Relaxed structures: P63/mmc Ti2GaN(0001) on Fddd Ag2SO4(001)

4 cells of Ti2GaN(0001) on 1 of Ag2SO4(001), with [2-1-10] along [100]; the film is strained by −2.1% and −3.5% in the plane and +1.6% along its normal. The learned potential PET-MAD placed the film on the substrate, for up to three pairs of terminations. DFT then relaxed up to 6 Å on each side of the interface, with the rest of the substrate held and the rest of the film rigid, and the same atoms of each slab alone.

The interface (12 Ag, 8 Ga, 8 N, 24 O, 6 S and 16 Ti atoms), relaxed in r2SCAN+rVV10:
74
Lattice="5.7743 0 0 -2.8872 5.0776 0 0 0 44.8" pbc="T T F"
O 2.289 1.649 7.101
O 0.593 3.422 7.103
S 1.444 2.54 7.931
Ag 4.267 0.809 8.031
Ag -1.372 4.308 8.025
O 0.576 1.674 8.806
O 2.321 3.407 8.793
O 3.74 0.867 10.393
O -0.854 4.212 10.392
S 2.887 0 11.246
Ag 0.043 1.814 11.177
Ag 2.838 3.274 11.169
O 2.043 0.868 12.106
O 0.844 4.21 12.106
O -0.6 1.671 13.544
O 3.487 3.407 13.544
Ag 1.444 0.698 14.402
S -1.444 2.539 14.402
Ag 1.444 4.38 14.402
O 3.487 1.671 15.26
O -0.6 3.407 15.26
O 0.844 0.868 16.698
O 2.043 4.21 16.698
S 0 0 17.556
Ag 2.887 1.841 17.556
Ag 0 3.237 17.556
O 4.93 0.868 18.414
O -2.043 4.21 18.414
O 2.281 1.558 20.105
O 0.78 3.458 20.082
Ag -1.454 4.281 20.644
Ag 4.582 0.725 20.663
S 1.533 2.519 20.972
O 2.476 3.292 21.827
O 0.59 1.781 21.856
O 3.87 0.741 22.899
O -0.902 4.411 22.932
S 0.11 5.04 23.759
Ag -0.242 1.464 24.271
Ag 3.322 3.381 24.258
O 0.811 4.02 24.641
O 2.394 0.851 24.871
Ti -0.638 4.343 26.403
Ti 0.865 1.796 26.539
Ti 3.724 1.82 26.488
Ti 2.254 4.396 26.48
N 0.829 3.505 27.636
N 2.293 0.949 27.671
N 5.176 0.976 27.678
N 3.714 3.507 27.657
Ti 0.846 0.108 28.846
Ti 3.727 0.104 28.839
Ti -0.601 2.66 28.837
Ti 2.287 2.655 28.843
Ga 0.837 1.8 31.026
Ga 3.724 1.8 31.026
Ga -0.606 4.338 31.026
Ga 2.281 4.338 31.026
Ti 0.834 0.109 33.186
Ti 3.721 0.109 33.186
Ti -0.61 2.647 33.186
Ti 2.278 2.647 33.186
N 2.278 0.959 34.373
N 5.165 0.959 34.373
N 0.835 3.498 34.373
N 3.722 3.498 34.373
Ti 0.836 1.808 35.55
Ti 3.723 1.808 35.55
Ti -0.608 4.347 35.55
Ti 2.28 4.347 35.55
Ga 0.835 0.115 37.734
Ga 3.722 0.115 37.734
Ga -0.608 2.653 37.734
Ga 2.279 2.653 37.734

The strained slab of P63/mmc Ti2GaN(0001) alone (8 Ga, 8 N and 16 Ti atoms), relaxed in r2SCAN+rVV10:
32
Lattice="5.7743 0 0 -2.8872 5.0776 0 0 0 25.6" pbc="T T F"
Ti 0.821 1.832 7.185
Ti 3.708 1.832 7.185
Ti -0.623 4.371 7.185
Ti 2.264 4.371 7.185
N 2.266 0.983 8.347
N 5.153 0.983 8.347
N 0.823 3.522 8.347
N 3.71 3.522 8.347
Ti 0.824 0.135 9.522
Ti 3.711 0.135 9.522
Ti -0.62 2.674 9.522
Ti 2.267 2.674 9.522
Ga 0.824 1.822 11.713
Ga 3.712 1.822 11.713
Ga -0.619 4.361 11.713
Ga 2.268 4.361 11.713
Ti 0.821 0.131 13.873
Ti 3.708 0.131 13.873
Ti -0.622 2.67 13.873
Ti 2.265 2.67 13.873
N 2.266 0.981 15.06
N 5.153 0.981 15.06
N 0.822 3.52 15.06
N 3.709 3.52 15.06
Ti 0.823 1.83 16.238
Ti 3.71 1.83 16.238
Ti -0.62 4.369 16.238
Ti 2.267 4.369 16.238
Ga 0.823 0.137 18.422
Ga 3.71 0.137 18.422
Ga -0.621 2.675 18.422
Ga 2.266 2.675 18.422
